Relaxed surfaces of MgCuInTe3 (I-42d)

Miller indices refer to the conventional cell with roughly a = 6.3 Å, c = 37.8 Å. A slab's termination, or an adsorbate's site, needn't be the most stable one. Unless it was free, the lattice is the bulk crystal's, which may come from another functional.

A (110) slab (12 Cu, 12 In, 12 Mg and 36 Te atoms), relaxed in r2SCAN+rVV10:
72
Lattice="8.8694 0 0 -4.4347 18.9026 0 0 0 25.715" pbc="T T F"
Te 4.454 11.228 6.98
Te -0.251 4.829 7.128
Te 0.039 11.13 7.121
Te -0.141 17.198 7.051
Te 4.571 17.244 7.08
Te 4.508 4.74 7.219
Mg -2.291 9.878 7.856
Mg 2.353 9.867 7.899
Cu -2.219 16.08 7.942
In 2.219 16.062 7.881
Cu 6.629 3.586 7.992
In 2.038 3.682 7.985
Cu 4.451 12.329 9.296
Mg -0.057 18.775 9.333
Cu 0.053 6.006 9.383
Te -2.419 14.048 9.423
Mg 4.455 18.789 9.375
Te 6.628 1.527 9.459
In -0.014 12.601 9.492
In 4.529 6.244 9.582
Te 2.096 7.682 9.571
Te 6.902 7.731 9.558
Te 2.431 13.983 9.7
Te 2.203 1.556 9.753
Te 4.438 10.977 11.538
Te 0.121 4.647 11.595
Te 0.134 17.147 11.626
Cu 2.236 15.608 11.695
Te 4.301 17.18 11.672
In 6.644 3.075 11.816
Cu 2.222 3.168 11.802
Mg 2.215 9.316 11.84
Mg -2.186 9.357 11.817
In -2.228 15.616 11.75
Te 4.313 4.672 11.917
Te 0.022 11.044 11.86
Te 2.095 14.124 13.798
Te 2.239 1.593 13.855
In 4.427 12.527 13.899
Cu 0.004 12.619 13.913
Mg -4.403 18.808 13.898
Mg -0.003 18.767 13.875
In -0.011 6.165 13.965
Cu 4.453 6.156 14.02
Te 6.519 7.728 14.043
Te 2.351 7.696 14.089
Te -2.097 14.098 14.12
Te 6.655 1.525 14.177
Te 4.648 4.532 16.015
Te -0.014 11.008 15.962
In 2.312 15.695 16.133
Te -0.121 17.133 16.144
In 2.204 3.15 16.223
Te 4.684 17.182 16.157
Te -0.202 4.596 16.292
Mg 6.673 9.338 16.34
Te 4.41 10.978 16.256
Cu -2.165 15.457 16.332
Cu 6.668 2.878 16.419
Mg 2.161 9.324 16.382
Cu 4.411 13.037 17.723
In -0.179 13.133 17.73
Mg 4.57 0.416 17.816
Cu -0.001 6.629 17.773
In 4.437 6.611 17.834
Mg -0.074 0.427 17.859
Te 2.291 14.191 18.496
Te 2.257 1.679 18.594
Te 6.789 7.793 18.635
Te -2.468 14.281 18.587
Te 6.672 1.776 18.735
Te 2.076 7.747 18.664

A (105) slab (12 Cu, 12 In, 12 Mg and 36 Te atoms), relaxed in r2SCAN+rVV10 with the first 30 atoms held:
72
Lattice="6.2716 0 0 -3.1358 24.5589 0 0 0 28.6863" pbc="T T F"
Mg 3.136 12.547 11.637
Te -1.465 14.763 11.569
Te 4.603 10.201 11.862
Cu 3.136 8.07 11.997
Te 4.505 5.907 12.24
Cu 3.136 3.744 12.483
Te 4.603 1.613 12.619
Mg 0 23.825 12.844
Te 1.671 21.609 12.912
In 0 19.368 13.221
Te 1.568 17.059 13.6
Cu 0 15.022 13.69
Te 1.465 12.89 13.827
Te 1.668 8.331 14.117
Mg 0 10.545 14.05
In 0 6.088 14.428
Te 1.766 3.905 14.654
In 0 1.722 14.88
Te -1.467 24.038 15.191
Mg 3.136 21.824 15.257
Te -1.671 19.479 15.48
Cu 3.136 17.346 15.618
Te -1.568 15.31 15.708
In 3.136 13 16.087
Te 4.807 10.759 16.396
Mg 3.136 8.543 16.464
Te 4.603 6.197 16.689
Cu 3.136 4.066 16.824
Te 4.505 1.903 17.067
Cu 0 24.299 17.311
Te 4.859 9.753 7.088
Te 4.824 5.585 7.596
Te 4.807 1.03 7.996
Cu 3.665 7.787 8.149
Cu 3.244 11.196 8.126
Te 1.757 20.985 8.453
Mg 3.536 3.412 8.559
Te 1.788 16.987 8.773
In 0.482 23.289 8.999
Te 1.508 12.364 9.36
In -0.127 9.998 9.515
Cu 0.499 19.069 9.462
Mg 0.376 14.866 9.578
Te 1.788 7.934 9.832
In -0.049 5.81 9.98
Mg -0.015 1.273 10.374
Te 1.577 3.521 10.427
Cu 2.995 21.311 10.676
Te -1.719 23.448 10.683
Te -1.556 19.347 10.888
In 3.124 17.043 11.223
Te 1.423 22.14 17.425
Te 1.589 17.535 17.685
Mg -0.025 19.762 17.729
In -0.059 15.252 18.111
Te 1.577 12.995 18.426
Te 1.423 8.912 18.629
Cu -0.147 11.033 18.636
Te 1.584 4.281 18.878
Mg -0.004 6.525 18.934
In -2.659 22.306 19.102
In -0.055 1.995 19.35
Mg 3.538 17.64 19.56
Te -1.196 24.535 19.622
Cu 3.619 13.323 19.86
Te -1.457 20.027 20.118
In 3.626 9.084 20.31
Te -1.444 15.466 20.506
Mg 3.569 4.361 20.75
Te -1.384 11.404 20.851
Te 4.805 6.778 21.297
Te 4.711 2.105 21.609

A (106) slab (20 Cu, 20 In, 20 Mg and 60 Te atoms), relaxed in r2SCAN+rVV10:
120
Lattice="6.2716 0 0 0 53.3407 0 0 0 23.5111" pbc="T T F"
Te 1.407 11.015 7.025
Te 1.604 19.831 6.965
Te 1.524 51.041 6.997
Te 1.753 2.242 7.135
Te 1.607 24.4 7.063
Te 1.618 29.016 7.121
Te 1.672 37.707 7.097
Te 1.709 42.335 7.117
Te 1.522 6.759 7.185
Te 1.598 15.515 7.152
Te 1.724 33.092 7.166
Te 1.45 46.634 7.19
Mg 0.157 13.261 7.784
Mg 0.358 26.732 7.838
Cu 0.527 48.876 7.81
Mg 0.342 53.306 7.794
Cu 0.381 8.886 7.878
Mg 0.445 40.054 7.874
Cu 0.507 44.423 7.889
In 0.339 4.389 8
In 0.232 17.694 8.007
Cu 0.423 31.101 7.958
In 0.477 35.342 7.951
In 0.752 22.086 8.423
Cu 2.655 20.084 9.345
Te 4.749 48.94 9.316
Mg 2.979 51.093 9.298
Te 4.623 9 9.37
Mg 2.804 11.116 9.351
Mg 3.07 24.513 9.427
Te 4.639 31.318 9.393
Cu 2.921 33.306 9.426
In 3.082 46.659 9.403
Te 4.473 0.156 9.499
Cu 2.883 2.224 9.462
Te 4.266 13.536 9.464
Cu 2.731 15.677 9.486
Te 4.402 22.05 9.528
In 3.006 29.039 9.525
Mg 3.152 37.771 9.467
In 3.112 42.351 9.517
In 3.034 6.712 9.553
Te 4.203 17.845 9.556
Te 4.556 35.374 9.64
Te 4.919 44.495 9.583
Te 4.486 4.281 9.749
Te 4.667 26.728 9.712
Te 4.731 40.024 9.716
Te 1.453 2.346 11.61
Mg 6.232 48.915 11.63
Cu 6.188 4.415 11.689
Mg 6.034 8.916 11.719
In 5.928 13.376 11.702
Te 1.43 19.979 11.651
Te 1.346 24.562 11.684
In 6.145 31.169 11.748
Te 1.646 33.356 11.704
Te 1.513 37.898 11.719
Cu 0.042 44.461 11.747
Te 1.346 6.595 11.827
Te 1.448 15.578 11.756
In 5.928 17.781 11.809
Mg 6.034 22.241 11.792
Cu 6.188 26.742 11.822
Cu 0.042 40.036 11.764
Te 1.377 42.249 11.756
Te 1.513 46.599 11.792
Te 1.646 51.141 11.807
In 6.145 53.328 11.763
Te 1.43 11.178 11.86
Te 1.453 28.81 11.901
Mg 6.232 35.582 11.881
Te 4.667 4.429 13.799
Te 4.486 26.876 13.762
Te 4.731 44.474 13.795
Te 4.919 40.003 13.928
Te 4.556 49.124 13.871
In 3.006 2.118 13.986
Te 4.402 9.107 13.983
Te 4.203 13.311 13.955
Cu 2.731 15.48 14.025
Te 4.266 17.621 14.047
In 3.034 24.445 13.958
Cu 2.883 28.933 14.049
Te 4.473 31.001 14.012
In 3.112 42.147 13.995
Mg 3.152 46.726 14.044
Mg 3.07 6.644 14.084
Te 4.623 22.157 14.141
In 3.082 37.838 14.108
Cu 2.921 51.192 14.085
Te 4.639 53.179 14.118
Cu 2.655 11.073 14.166
Mg 2.804 20.041 14.16
Mg 2.979 33.404 14.213
Te 4.749 35.557 14.196
In 0.752 9.071 15.088
In 0.232 13.463 15.504
In 0.339 26.768 15.511
Cu 0.423 0.056 15.553
Cu 0.381 22.27 15.633
Cu 0.507 40.074 15.622
Mg 0.445 44.444 15.638
In 0.477 49.155 15.56
Mg 0.358 4.425 15.673
Mg 0.157 17.895 15.727
Mg 0.342 31.191 15.717
Cu 0.527 35.621 15.701
Te 1.522 24.398 16.326
Te 1.45 37.863 16.321
Te 1.724 51.405 16.345
Te 1.618 2.14 16.39
Te 1.607 6.757 16.448
Te 1.598 15.642 16.359
Te 1.753 28.915 16.376
Te 1.709 42.162 16.394
Te 1.672 46.791 16.414
Te 1.604 11.326 16.546
Te 1.407 20.142 16.486
Te 1.524 33.457 16.514

A (112) slab (12 Cu, 12 In, 12 Mg and 36 Te atoms), relaxed in r2SCAN+rVV10 with the first 32 atoms held:
72
Lattice="8.8694 0 0 0 19.4158 0 0 0 27.8124" pbc="T T F"
Mg 2.217 8.695 11.487
Mg 6.652 8.695 11.487
Mg 0 18.403 11.487
Mg 4.435 18.403 11.487
Te 2.216 0.638 11.727
Te 4.437 10.346 11.727
Te 6.654 0.572 12.007
Te 8.868 10.28 12.007
In 0 5.083 12.918
Cu 4.435 5.057 12.912
Cu 2.217 14.765 12.912
In 6.652 14.791 12.918
Te 2.361 6.57 13.268
Te 6.508 6.571 13.265
Te 0.144 16.279 13.265
Te 4.291 16.278 13.268
In 2.217 1.586 14.375
Cu 6.652 1.612 14.381
Cu 0 11.32 14.381
In 4.435 11.294 14.375
Te 4.575 3.113 14.589
Te 2.077 12.821 14.589
Te 8.729 3.049 14.862
Te 6.792 12.757 14.862
Mg 2.217 7.682 15.805
Mg 6.652 7.682 15.805
Mg 0 17.39 15.805
Mg 4.435 17.39 15.805
Te 0.002 9.333 16.044
Te 6.65 19.041 16.044
Te 4.433 9.267 16.325
Te 2.219 18.975 16.325
Te 2.233 1.974 7.328
Te 6.654 1.901 7.397
In 2.235 15.572 7.608
Mg 4.37 0.449 7.887
Mg 0.083 0.46 7.861
Te 6.799 7.738 8.861
Te 2.094 7.764 8.861
Te 4.432 17.34 8.922
Te 0.073 17.368 8.918
In 4.443 6.408 9.32
Cu 6.695 16.34 9.256
Cu 0.012 6.427 9.388
Cu 2.222 2.45 9.84
In 6.684 2.648 10.075
Te 6.573 13.943 10.182
Te 0.215 4.095 10.314
Te 2.466 14.078 10.395
Te 4.244 3.961 10.599
Cu 4.469 12.64 10.703
In 0.166 12.667 10.661
In 4.378 4.162 17.219
In 2.211 13.974 17.207
Cu 6.588 13.96 17.168
Cu 8.85 3.904 17.317
Te 2.014 5.608 17.644
Te 6.805 5.559 17.606
Te 4.544 15.416 17.743
Te 8.694 15.356 17.718
Cu 2.244 1.238 18.203
In 6.82 1.276 18.251
In 8.815 10.603 18.616
Cu 4.463 10.482 18.667
Te 6.454 12.076 18.928
Te 2.361 11.941 19.128
Te 4.361 2.18 19.211
Te 0.242 2.271 19.278
Mg 6.633 7.439 19.633
Mg 2.347 7.566 19.6
Te 0.029 8.585 20.608
Te 4.525 8.77 20.618
